Relaxed structures: amorphous SiO2/HfO2 with an oxide layer of 50% B and 50% Ge

Each slab has the added oxide between SiO2 below and HfO2 above. Learned potentials melted, quenched and relaxed it. DFT then relaxed only its middle, for up to 12 steps.

A slab (B4Ge4Hf24O110Si24), relaxed in r2SCAN:
166
Lattice="10.5 0 0 0 10.5 0 0 0 29" pbc="T T F"
O 3.696 0.195 5.191
O 1.957 2.213 5.229
O 0.95 10.071 5.278
O 6.264 9.827 5.391
O 7.103 7.134 5.564
O 8.821 9.131 5.574
Si 2.177 0.62 5.651
O 6.562 4.452 5.659
O 1.336 4.87 5.745
O 9.173 5.46 5.655
O 0.394 7.495 5.906
Si 5.102 0.3 6.047
O 3.919 3.954 6.003
Si 7.304 8.705 6.019
Si 2.313 3.588 6.095
Si 7.601 5.665 6.101
Si 10.387 9.056 6.062
O 5.554 1.892 6.167
Si 0.138 5.901 6.255
Si 5.445 3.518 6.461
O 2.238 0.575 7.259
O 4.855 10.169 7.531
O 2.057 3.175 7.642
O 6.982 8.707 7.632
O 10.259 9.547 7.604
O 7.612 5.646 7.724
O 0.058 5.784 7.87
O 5.776 3.847 8.051
Si 1.889 1.726 8.327
O 4.657 7.613 8.437
Si 5.565 8.991 8.397
O 0.335 1.472 8.723
Si 6.919 4.729 8.855
Si 10.296 10.442 8.933
O 2.445 6.081 8.973
Si 0.836 5.891 9.299
O 8.073 3.728 9.361
O 8.745 10.336 9.368
O 2.858 1.568 9.606
Si 3.525 7.137 9.58
O 6.093 9.644 9.782
O 6.486 5.641 10.079
O 0.362 7.243 10.066
O 0.666 9.879 10.145
O 2.704 8.373 10.238
O 7.163 1.517 10.345
O 0.553 4.671 10.344
Si 7.436 10.443 10.272
Si 8.104 2.781 10.658
Si 1.159 8.482 10.754
O 4.248 6.485 10.866
O 9.653 2.542 11.061
Si 2.819 1.641 11.213
Si 5.759 6.28 11.357
Si 0.348 3.55 11.521
O 1.737 2.735 11.652
O 6.509 7.626 11.789
O 7.707 9.905 11.78
O 4.322 1.819 11.886
O 7.382 3.489 11.88
O 2.639 0.204 12.034
O 0.827 8.439 12.337
O 5.149 9.722 12.506
Si 6.601 9.023 12.558
O 5.811 5.368 12.665
Si 4.111 0.414 12.763
O 0.023 4.131 13.023
Si 6.77 4.188 13.157
O 10.43 0.116 13.664
Si 0.668 9.158 13.774
O 8.988 1.955 13.996
O 5.864 3.165 14.018
O 8.017 4.681 14.062
O 7.14 8.923 14.084
O 4.103 0.684 14.339
Ge 9.41 3.644 14.315
B 9.529 0.785 14.441
O 3.94 4.512 14.373
O 2.179 9.366 14.385
B 4.704 3.43 14.693
O 10.301 8.33 14.883
B 7.057 8.209 15.231
B 4.827 1.279 15.326
O 2.518 6.867 15.276
O 6.331 7.055 15.259
O 9.154 0.305 15.703
O 4.407 2.546 15.697
Ge 3.142 5.307 15.704
Ge 2.692 8.519 15.806
O 5.902 0.672 15.876
O 9.707 3.646 16.025
O 1.888 4.325 16.289
O 7.712 8.686 16.372
O 4.207 8.816 16.595
Ge 6.082 6.039 16.657
Hf 9.799 8.902 16.722
O 7.206 4.779 16.812
O 4.461 5.468 16.853
Hf 7.455 0.334 16.979
O 1.41 9.058 16.975
Hf 8.594 3.768 17.782
Hf 1.246 3.433 17.891
O 7.221 2.055 18.038
O 2.395 1.808 18.066
O 6.227 7.026 18.137
O 9.111 10.25 18.227
O 10.016 2.312 18.288
O 10.216 4.91 18.344
O 10.182 7.681 18.331
O 3.096 7.214 18.493
Hf 4.787 8.544 18.501
O 6.218 10.128 18.663
Hf 1.57 8.487 18.953
O 2.138 4.422 19.314
O 3.365 9.697 19.265
O 8.058 4.818 19.531
Hf 2.73 1.045 19.799
Hf 9.959 0.977 19.755
Hf 6.401 1.272 19.784
Hf 9.787 6.24 19.772
O 4.956 4.818 19.884
Hf 3.269 5.795 19.949
Hf 6.509 6.014 19.949
O 0.987 10.142 19.863
O 4.608 1.876 20.289
O 8.203 1.822 20.433
O 1.086 2.108 20.423
O 1.174 7.074 20.373
O 8.171 7.286 20.387
O 4.867 7.457 20.354
O 2.926 0.835 22.017
O 6.431 0.835 22.017
O 9.929 0.835 22.018
O 2.934 6.086 22.017
O 6.435 6.085 22.014
O 9.931 6.084 22.016
O 2.935 3.362 22.217
O 6.436 3.364 22.214
O 9.934 3.363 22.216
O 2.934 8.614 22.212
O 6.432 8.613 22.209
O 9.934 8.612 22.212
Hf 1.183 2.251 22.503
Hf 4.686 2.253 22.502
Hf 8.184 2.25 22.503
Hf 1.184 7.502 22.499
Hf 4.683 7.501 22.497
Hf 8.183 7.501 22.497
Hf 2.935 4.837 23.604
Hf 6.436 4.84 23.602
Hf 9.934 4.837 23.604
Hf 2.932 10.088 23.602
Hf 6.432 10.085 23.601
Hf 9.932 10.087 23.602
O 1.181 0.882 23.976
O 4.68 0.883 23.974
O 8.182 0.884 23.978
O 1.183 3.691 24.031
O 4.687 3.693 24.028
O 8.185 3.694 24.028
O 1.185 6.132 23.972
O 4.686 6.133 23.971
O 8.183 6.136 23.975
O 1.183 8.942 24.024
O 4.683 8.941 24.025
O 8.181 8.942 24.021

A slab (B4Ge4Hf24O110Si24), relaxed in r2SCAN:
166
Lattice="10.5 0 0 0 10.5 0 0 0 29" pbc="T T F"
O 8.274 3.358 5.235
O 6.327 1.685 5.316
O 5.627 4.313 5.55
O 10.084 5.055 5.644
O 4.597 10.316 5.676
O 1.891 0.118 5.775
Si 6.782 3.162 5.807
O 0.167 2.249 5.949
Si 9.652 3.538 6.091
O 1.067 7.062 6.097
O 9.02 7.674 6.117
O 9.786 10.264 6.076
Si 5.993 0.391 6.244
O 7.184 9.766 6.179
O 3.271 8.268 6.316
O 3.303 5.57 6.392
Si 3.222 9.884 6.397
Si 0.534 0.724 6.479
Si 10.114 6.482 6.455
Si 8.67 9.215 6.607
Si 4.653 4.762 6.816
Si 2.508 6.942 6.809
O 6.888 3.154 7.435
O 4.352 3.371 7.653
O 9.363 3.619 7.674
O 5.704 0.952 7.768
O 5.41 5.811 7.782
O 3.261 10.345 7.949
O 9.987 6.098 8.046
O 0.81 0.624 8.108
Si 5.638 2.513 8.241
O 8.748 9.251 8.229
O 2.224 7.022 8.401
Si 9.175 4.836 8.713
O 6.569 7.898 8.726
Si 2.168 0.381 8.998
O 7.698 5.417 8.977
Si 6.348 6.304 8.982
Si 7.775 8.787 9.441
O 2.689 1.755 9.704
O 5.333 2.439 9.813
Si 1.845 7.873 9.775
O 1.803 9.516 9.802
O 9.721 4.178 10.085
O 0.393 7.231 10.055
O 7.196 10.079 10.217
O 5.553 6.053 10.367
Si 3.864 2.545 10.539
O 8.525 7.939 10.622
O 3.733 4.143 10.942
O 2.672 7.649 11.18
Si 9.86 7.307 11.285
Si 5.011 5.062 11.521
Si 9.733 4.292 11.696
Si 6.704 10.461 11.704
O 5.093 10.265 11.791
O 3.843 1.764 11.936
O 6.162 3.997 11.875
O 7.031 1.501 12.047
O 9.502 5.875 11.964
O 0.636 3.603 12.22
O 0.276 8.043 12.418
O 8.607 3.483 12.507
B 4.433 0.697 12.553
Si 1.826 7.48 12.575
Si 7.094 2.976 12.704
O 1.886 5.891 12.776
O 4.705 5.946 12.839
O 7.423 9.511 12.811
Ge 1.784 4.287 13.317
O 4.462 0.72 13.9
O 3.237 3.522 13.861
O 2.344 8.165 13.931
O 6.523 2.954 14.233
Si 5.102 6.494 14.337
O 5.399 8.109 14.281
Ge 6.867 9.048 14.384
Hf 4.559 2.471 14.828
O 1.053 4.546 14.922
O 6.468 5.815 14.857
B 1.622 8.489 15.074
O 8.223 8.228 15.152
O 3.852 6.134 15.328
O 1.379 9.786 15.3
O 6.673 0.04 15.359
O 9.075 3.872 15.514
O 0.459 2.099 15.869
Si 0.081 3.655 15.994
O 1.233 7.505 16
Hf 7.343 4.551 16.108
O 3.472 1.68 16.332
O 5.365 3.78 16.362
Hf 2.218 5.686 16.369
Hf 1.696 0.761 16.558
Ge 8.045 7.747 16.834
O 8.268 6.076 17.099
Ge 6.581 10.288 17.075
O 0.674 4.451 17.286
B 4.701 4.554 17.319
O 6.527 8.504 17.33
O 3.363 4.213 17.511
O 5.04 0.162 17.805
O 9.275 8.551 17.839
O 7.755 3.752 18.012
O 5.342 5.513 18.006
O 1.578 9.672 18.041
O 7.799 0.42 18.131
O 2.141 6.48 18.166
Hf 0.648 7.805 18.315
O 1.81 1.687 18.362
Hf 3.831 2.11 18.536
O 5.753 2.56 18.712
B 6.945 3.126 18.949
O 10.396 6.249 19.38
Hf 8.87 9.912 19.545
Hf 1.822 4.777 19.58
Hf 8.83 4.939 19.63
Hf 5.22 9.838 19.672
Hf 1.469 0.239 19.775
O 10.128 0.875 19.767
O 3.607 0.572 19.903
Hf 5.216 6.297 19.92
O 4.255 8.22 19.854
O 3.225 3.269 20.029
O 7.245 6.073 19.984
O 0.211 8.865 20.05
O 0.095 3.767 20.142
O 7.065 9.073 20.128
O 7.447 3.276 20.189
O 3.415 5.787 20.241
O 1.842 9.943 21.746
O 5.343 9.947 21.748
O 8.834 9.947 21.747
O 1.842 4.694 21.751
O 5.343 4.698 21.752
O 8.835 4.699 21.753
O 1.845 2.168 21.942
O 5.347 2.17 21.947
O 8.845 2.171 21.945
O 1.845 7.417 21.944
O 5.345 7.419 21.948
O 8.843 7.42 21.945
Hf 0.095 3.283 22.233
Hf 3.595 3.283 22.233
Hf 7.095 3.288 22.236
Hf 0.095 8.531 22.229
Hf 3.596 8.532 22.23
Hf 7.094 8.537 22.233
Hf 1.845 0.696 23.329
Hf 5.346 0.697 23.333
Hf 8.844 0.698 23.331
Hf 1.845 5.946 23.334
Hf 5.346 5.947 23.337
Hf 8.843 5.949 23.336
O 0.093 4.653 23.704
O 3.595 4.652 23.706
O 7.092 4.654 23.715
O 0.092 9.902 23.699
O 3.594 9.901 23.701
O 7.093 9.903 23.709
O 0.096 1.843 23.758
O 3.594 1.843 23.759
O 7.096 1.845 23.759
O 0.095 7.095 23.759
O 3.594 7.095 23.761
O 7.096 7.096 23.762

A slab (B4Ge4Hf24O110Si24), relaxed in r2SCAN:
166
Lattice="10.5 0 0 0 10.5 0 0 0 29" pbc="T T F"
O 10.432 10.447 5.045
O 2.629 0.649 5.146
O 0.204 5.222 5.143
O 7.85 9.579 5.168
O 0.784 2.546 5.324
O 2.8 4.302 5.263
O 8.093 5.905 5.334
O 5.471 4.987 5.375
O 6.049 7.687 5.527
O 9.876 7.841 5.497
O 5.212 10.276 5.542
Si 1.084 0.961 5.627
Si 1.238 4.073 5.724
Si 9.383 9.387 5.738
Si 6.55 6.152 5.841
Si 9.622 6.257 5.844
O 4.524 2.376 5.858
Si 6.425 9.243 5.926
Si 4.026 0.804 6.014
Si 4.257 4.004 5.958
O 1.032 0.646 7.214
O 1.184 4.244 7.336
O 9.28 9.691 7.343
O 6.723 6.075 7.436
O 3.598 0.367 7.548
O 4.113 4.438 7.515
O 9.85 6.064 7.462
O 6.734 9.429 7.528
Si 2.177 0.593 8.337
O 7.857 3.845 8.289
Si 8.024 10.09 8.292
O 7.815 1.216 8.382
Si 0.467 5.274 8.356
O 5.628 2.714 8.662
Si 7.33 5.323 8.749
O 1.294 6.512 8.947
O 2.668 1.992 9.018
Si 7.206 2.559 9.033
Si 4.466 4.997 9.042
O 3.765 6.402 9.414
O 1.654 10.021 9.389
Si 4.177 2.403 9.545
O 10.292 4.449 9.559
O 5.969 5.21 9.582
O 8.352 9.522 9.742
O 8.396 5.85 9.89
O 3.872 3.891 10.066
Si 2.359 6.608 10.158
B 9.47 5.163 10.403
O 4.487 1.319 10.698
O 7.431 2.779 10.653
O 2.29 8.03 10.89
Si 1.542 9.453 10.899
O 1.988 5.423 11.2
Si 8.963 9.839 11.205
O 10.477 9.243 11.319
O 9.184 0.924 11.505
O 9.842 5.198 11.721
O 2.374 10.477 11.845
Si 3.856 0.632 12.032
Ge 7.944 1.987 12.123
O 7.744 9.305 12.151
Si 0.858 5.309 12.34
O 4.886 9.904 12.33
O 6.65 1.085 12.839
Si 6.43 9.972 12.878
O 3.62 1.844 13.12
O 0.954 6.75 13.052
O 1.25 4.1 13.367
O 8.446 2.886 13.539
O 6.382 9.32 14.315
O 10.095 8.596 14.524
O 9.556 0.726 14.57
Ge 3.891 2.698 14.604
B 1.111 3.452 14.552
O 4.581 4.288 14.628
Ge 0.659 7.236 14.658
Si 9.076 2.248 14.916
O 10.456 3.074 15.118
O 5.537 6.707 15.169
O 2.26 3.129 15.342
O 10.247 5.867 15.309
O 5.014 1.669 15.463
O 2.133 7.309 15.558
Ge 9.698 9.862 15.63
Si 5.266 5.248 15.772
Hf 6.291 8.345 15.996
B 4.734 0.498 16.111
O 3.469 10.482 16.105
O 8.233 2.19 16.326
O 6.655 4.588 16.254
O 8.156 9.678 16.434
B 10.395 5.796 16.645
O 5.772 10.348 16.801
O 0.392 9.881 16.912
O 4.277 5.394 17.128
O 0.035 4.593 17.314
Hf 2.932 7.162 17.348
O 7.402 7.353 17.34
O 4.693 8.178 17.266
O 0 6.915 17.449
Hf 2.266 0.284 17.64
O 0.826 1.85 17.689
O 3.367 2.147 17.697
Hf 7.527 0.621 17.805
O 6.078 2.065 17.917
Hf 1.938 3.539 17.851
Hf 7.28 3.719 17.86
O 2.127 8.807 18.135
O 2.164 5.497 18.4
O 8.321 5.32 18.789
Si 7.785 6.897 18.805
O 8.406 2.346 18.915
Hf 0.115 8.852 18.863
O 9.158 10.409 18.882
O 3.814 0.149 19.134
O 5.78 4.102 19.182
Hf 10.455 5.639 19.205
Hf 4.917 8.952 19.177
Hf 10.192 1.667 19.323
Hf 4.668 2.059 19.286
O 3.846 7.259 19.413
Hf 4.209 5.302 19.485
O 9.104 7.534 19.478
O 6.42 0.016 19.598
O 0.692 3.602 19.636
O 1.075 0.104 19.674
O 3.257 3.529 19.737
O 1.026 7.235 19.792
O 6.544 7.265 19.795
O 5.094 8.96 21.222
O 10.419 5.404 21.317
O 5.073 5.587 21.328
O 10.381 1.798 21.385
O 2.405 8.908 21.436
O 10.404 8.932 21.421
O 5.217 1.942 21.494
O 2.483 5.446 21.496
O 2.422 1.79 21.582
Hf 6.409 0.103 21.729
Hf 1.582 3.654 21.723
Hf 1.376 7.108 21.742
Hf 1.294 0.104 21.806
O 7.677 5.146 21.786
Hf 6.618 6.973 21.913
O 7.653 8.998 21.957
O 7.728 1.514 22.381
Hf 6.529 3.451 22.872
Hf 3.892 8.881 22.851
Hf 9.256 5.332 22.97
Hf 4.012 5.582 23.005
Hf 9.314 8.673 23.007
Hf 3.944 1.694 23.103
Hf 9.489 1.994 23.102
O 0.253 3.657 23.249
O 3.168 3.659 23.174
O 0.062 7.084 23.311
O 2.749 7.199 23.34
O 5.241 7.41 23.287
O 5.187 10.418 23.299
O 2.638 0.041 23.412
O 8.122 7.024 23.43
O 10.161 0.069 23.455
O 8.34 3.604 23.811
O 5.7 4.937 23.791
O 5.47 2.385 24.111

A slab (B4Ge4Hf24O110Si24), relaxed in r2SCAN:
166
Lattice="10.5 0 0 0 10.5 0 0 0 29" pbc="T T F"
O 8.019 7.15 5.3
O 6.321 9.27 5.406
O 5.318 6.712 5.552
O 4.869 4.063 5.693
O 8.17 0.663 5.756
O 5.598 1.404 5.928
O 0.346 6.641 5.948
Si 6.573 7.713 5.878
O 3.066 2.214 6.106
Si 6.651 0.181 6.192
O 2.818 5.676 6.199
O 0.367 1.914 6.344
Si 4.449 5.534 6.293
Si 9.285 6.987 6.339
Si 4.62 2.615 6.425
O 8.524 3.012 6.525
Si 9.27 1.555 6.621
O 1.88 10.378 6.671
Si 1.857 1.486 6.903
Si 1.638 6.504 6.949
O 9.398 8.479 6.991
O 8.886 5.684 7.221
O 2.342 7.92 7.269
O 6.735 7.722 7.498
Si 8.494 4.187 7.637
O 6.513 10.289 7.791
O 9.37 0.597 7.944
O 4.791 5.529 7.888
Si 1.972 9.331 7.904
O 4.869 2.918 8.027
Si 9.541 9.507 8.247
O 7.057 4.287 8.338
O 1.124 5.967 8.416
O 2.27 1.735 8.491
Si 6.81 8.898 8.608
O 9.59 3.572 8.665
Si 5.484 4.293 8.682
O 0.569 9.319 8.741
O 3.149 9.835 8.896
O 8.324 9.033 9.254
O 5.561 8.769 9.572
Si 2.781 0.741 9.672
Si 1.56 5.759 9.994
Si 9.633 4.144 10.198
O 5.311 4.304 10.269
O 8.936 5.603 10.271
O 3.078 5.354 10.376
O 4.092 1.173 10.5
O 0.681 4.514 10.579
O 1.524 0.583 10.709
O 1.481 7.211 10.785
Si 5.467 8.487 11.147
O 8.948 3.039 11.199
Si 4.191 4.71 11.361
O 6.707 7.533 11.403
O 6.326 2.062 11.517
O 4.064 7.752 11.456
Si 5.125 0.979 11.735
Hf 8.253 6.484 11.897
Si 2.534 7.737 11.931
O 5.571 9.935 11.889
Si 7.8 2.379 12.149
O 3.422 3.479 12.137
Si 1.286 10.493 12.186
O 7.405 4.791 12.267
O 8.327 0.847 12.363
O 2.283 9.256 12.399
O 4.909 5.428 12.613
O 10.363 9.876 12.616
O 10.067 6.566 12.971
O 1.604 1.185 13.21
O 4.405 1.338 13.165
O 2.334 6.781 13.267
O 8.154 8.81 13.277
Si 8.95 10.238 13.295
Si 3.757 2.761 13.538
O 7.578 2.882 13.721
O 7.438 6.69 13.903
B 1.208 2.183 14.038
Hf 6.357 4.872 13.973
Ge 0.825 6.511 14.146
O 10.474 2.557 14.311
B 7.944 7.871 14.285
O 2.405 2.829 14.546
O 4.725 3.546 14.608
O 8.941 0.265 14.874
Hf 8.725 2.848 15.438
O 8.362 8.113 15.549
O 5.548 6.009 15.58
O 7.597 4.543 15.696
Ge 8.137 9.757 16.147
O 6.45 10.104 16.126
O 3.285 5.595 16.224
O 10.298 4.275 16.273
B 4.42 6.323 16.327
Hf 3.55 3.564 16.426
B 0.385 3.155 16.831
O 4.394 1.873 16.92
O 7.585 1.939 16.86
O 10.015 2.113 17.017
O 1.704 3.038 17.216
Hf 6.721 5.549 17.335
O 0.733 6.763 17.377
O 4.8 7.153 17.369
Hf 5.932 0.882 17.557
O 1.782 9.347 17.627
O 5.071 4.332 17.759
O 8.673 9.797 17.786
Hf 9.769 5.53 17.944
O 8.162 6.875 17.896
O 8.012 4.237 18.23
O 4.665 9.875 18.209
Ge 2.963 10.135 18.593
Hf 8.619 2.332 18.716
O 10.39 3.926 18.982
Hf 1.338 7.801 18.965
Hf 4.9 7.964 19.22
O 6.89 1.399 19.333
Hf 8.573 8.421 19.261
Hf 1.446 2.796 19.409
O 3.217 3.663 19.399
Ge 4.471 4.885 19.377
O 5.997 6.006 19.425
O 2.742 1.099 19.472
O 10.236 1.468 19.63
O 3.348 6.302 19.561
O 10.093 6.572 19.63
O 6.674 8.638 19.633
O 3.057 8.739 19.75
O 10.448 8.973 19.673
O 1.377 4.828 21.224
O 4.873 4.83 21.227
O 8.382 4.832 21.227
O 1.373 10.079 21.219
O 4.883 10.081 21.22
O 8.377 10.082 21.22
O 1.381 2.108 21.408
O 4.876 2.108 21.413
O 8.379 2.107 21.413
O 1.378 7.354 21.417
O 4.878 7.356 21.415
O 8.376 7.357 21.415
Hf 3.127 0.99 21.698
Hf 6.627 0.991 21.701
Hf 10.129 0.988 21.7
Hf 3.127 6.237 21.71
Hf 6.626 6.24 21.707
Hf 10.127 6.238 21.71
Hf 1.38 3.572 22.806
Hf 4.877 3.573 22.808
Hf 8.38 3.573 22.806
Hf 1.377 8.823 22.804
Hf 4.878 8.825 22.804
Hf 8.377 8.828 22.805
O 3.127 2.42 23.233
O 6.627 2.426 23.229
O 10.131 2.423 23.226
O 3.123 4.864 23.183
O 6.628 4.867 23.178
O 10.132 4.866 23.184
O 3.13 7.674 23.236
O 6.626 7.677 23.233
O 10.126 7.676 23.232
O 3.125 10.114 23.166
O 6.629 10.12 23.176
O 10.127 10.118 23.175

A slab (B4Ge4Hf24O110Si24), relaxed in r2SCAN:
166
Lattice="10.5 0 0 0 10.5 0 0 0 29" pbc="T T F"
O 5.676 0.878 5.161
O 5.989 3.707 5.293
O 4.788 8.552 5.377
O 7.83 5.786 5.569
O 5.156 6.067 5.924
Si 5.959 2.256 6.043
O -0.001 6.681 6.016
Si 5.198 10.013 5.98
Si 6.423 5.077 6.069
O 2.629 6.923 6.056
Si 4.192 7.309 6.283
O 2.158 2.069 6.438
O 1.403 4.589 6.433
Si 8.938 6.659 6.424
O 8.448 8.192 6.417
O 3.774 10.405 6.649
O 8.978 0.225 6.652
O 7.445 2.252 6.667
Si 1.363 6.176 6.756
O 10.113 2.678 6.959
O 6.44 9.789 7.002
O 4.737 2.256 7.144
Si 1.163 3.161 7.119
Si 3.377 1.341 7.233
Si 8.029 9.513 7.209
Si 8.837 1.728 7.264
O 6.666 4.734 7.663
O 8.926 6.031 7.934
O 4.245 7.67 7.881
O 1.363 6.406 8.384
O 6.693 7.176 8.505
Si 7.486 5.762 8.618
O 2.813 1.052 8.731
O 1.645 3.34 8.675
O 8.263 9.516 8.82
O 8.643 1.626 8.871
Si 5.213 7.354 9.121
Si 2.119 2.142 9.679
Si 8.176 0.358 9.795
O 4.927 5.991 9.964
Si 1.287 6.296 9.978
O 7.736 5.575 10.205
O 5.223 8.562 10.197
O 1.09 7.852 10.387
O 1.014 1.292 10.473
O 6.75 0.619 10.554
O 3.168 2.857 10.63
O 0.136 5.375 10.708
O 2.57 5.736 10.762
O 9.192 0.295 11.028
O 9.121 7.826 11.213
Si 4.051 5.84 11.339
Si 8.097 6.569 11.461
Si 0.142 0.584 11.631
Si 0.164 8.122 11.68
Si 5.48 8.253 11.779
O 6.785 7.316 12.028
Si 6.143 0.726 12.072
Si 3.817 2.952 12.094
O 4.941 1.8 12.172
O 4.383 4.488 12.178
O 4.277 7.216 12.22
O 0.566 9.607 12.172
Si 10.422 5.454 12.354
O 8.8 5.562 12.543
O 5.631 9.71 12.484
O 0.491 6.944 12.778
O 0.195 1.605 12.866
O 7.269 1.314 13.103
O 0.62 4.247 13.145
O 2.661 2.621 13.172
Si 1.095 2.75 13.582
Ge 7.456 2.499 14.357
O 6.224 3.726 14.454
O 8.961 9.27 14.544
O 9.08 3.03 14.612
O 2.263 6.931 14.998
O 1.517 9.215 14.988
B 2.526 8.263 15.088
O 0.996 2.36 15.168
B 8.5 8.219 15.311
O 3.79 8.698 15.296
O 3.067 4.235 15.518
O 6.259 10.39 15.547
Ge 10.428 9.225 15.624
O 7.266 7.866 15.735
O 5.052 6.16 15.815
O 7.645 1.705 16.024
Ge 6.138 4.693 15.96
Ge 3.278 5.883 15.972
O 9.58 7.65 16.015
Hf 9.766 2.148 16.281
O 7.732 5.276 16.339
Hf 5.449 8.757 16.313
B 7.045 0.522 16.426
O 10.133 0.098 16.702
Hf 2.283 3.023 16.86
O 2.808 1.149 16.961
O 5.547 3.555 17.138
O 0.268 3.544 17.341
B 3.23 10.472 17.431
O 2.731 6.167 17.584
O 4.589 10.181 17.563
O 7.341 0.052 17.68
Hf 7.829 6.826 17.657
O 2.357 9.497 17.853
O 6.08 8.131 18.18
O 9.281 1.899 18.448
O 9.131 8.447 18.365
O 6.335 5.639 18.476
O 2.815 3.635 18.573
O 9.329 5.799 18.631
Hf 9.227 10.402 18.904
Hf 5.852 3.663 19.113
Hf 9.619 3.867 19.139
O 5.525 1.77 19.263
Hf 5.845 10.415 19.307
Hf 2.523 5.412 19.449
Hf 2.369 8.685 19.628
O 1.143 7.031 19.664
O 3.721 7.194 19.755
Hf 5.695 6.814 19.889
O 7.722 3.892 19.971
Hf 9.67 7.385 20.002
O 0.385 9.507 20.043
O 0.722 4.375 20.126
O 4.467 4.769 20.121
O 7.661 7.217 20.093
O 4.16 9.666 20.146
O 7.708 10.02 20.119
O 2.446 0.572 21.75
O 2.447 5.822 21.749
O 5.944 5.825 21.749
O 9.438 5.826 21.75
O 5.945 0.576 21.75
O 9.438 0.577 21.751
O 2.45 3.296 21.941
O 5.95 3.299 21.947
O 9.45 3.3 21.947
O 2.451 8.547 21.942
O 5.951 8.549 21.947
O 9.449 8.551 21.947
Hf 0.7 4.413 22.233
Hf 4.2 4.414 22.233
Hf 7.699 4.416 22.236
Hf 0.701 9.663 22.234
Hf 4.201 9.663 22.235
Hf 7.699 9.666 22.238
Hf 2.45 1.827 23.333
Hf 5.95 1.828 23.336
Hf 9.449 1.83 23.336
Hf 2.451 7.076 23.332
Hf 5.95 7.076 23.335
Hf 9.449 7.079 23.335
O 0.697 0.534 23.703
O 4.201 0.533 23.706
O 7.695 0.537 23.71
O 0.697 5.784 23.701
O 4.2 5.783 23.705
O 7.695 5.786 23.708
O 0.703 2.975 23.76
O 4.198 2.975 23.76
O 7.701 2.978 23.762
O 0.702 8.224 23.759
O 4.199 8.225 23.761
O 7.701 8.228 23.762
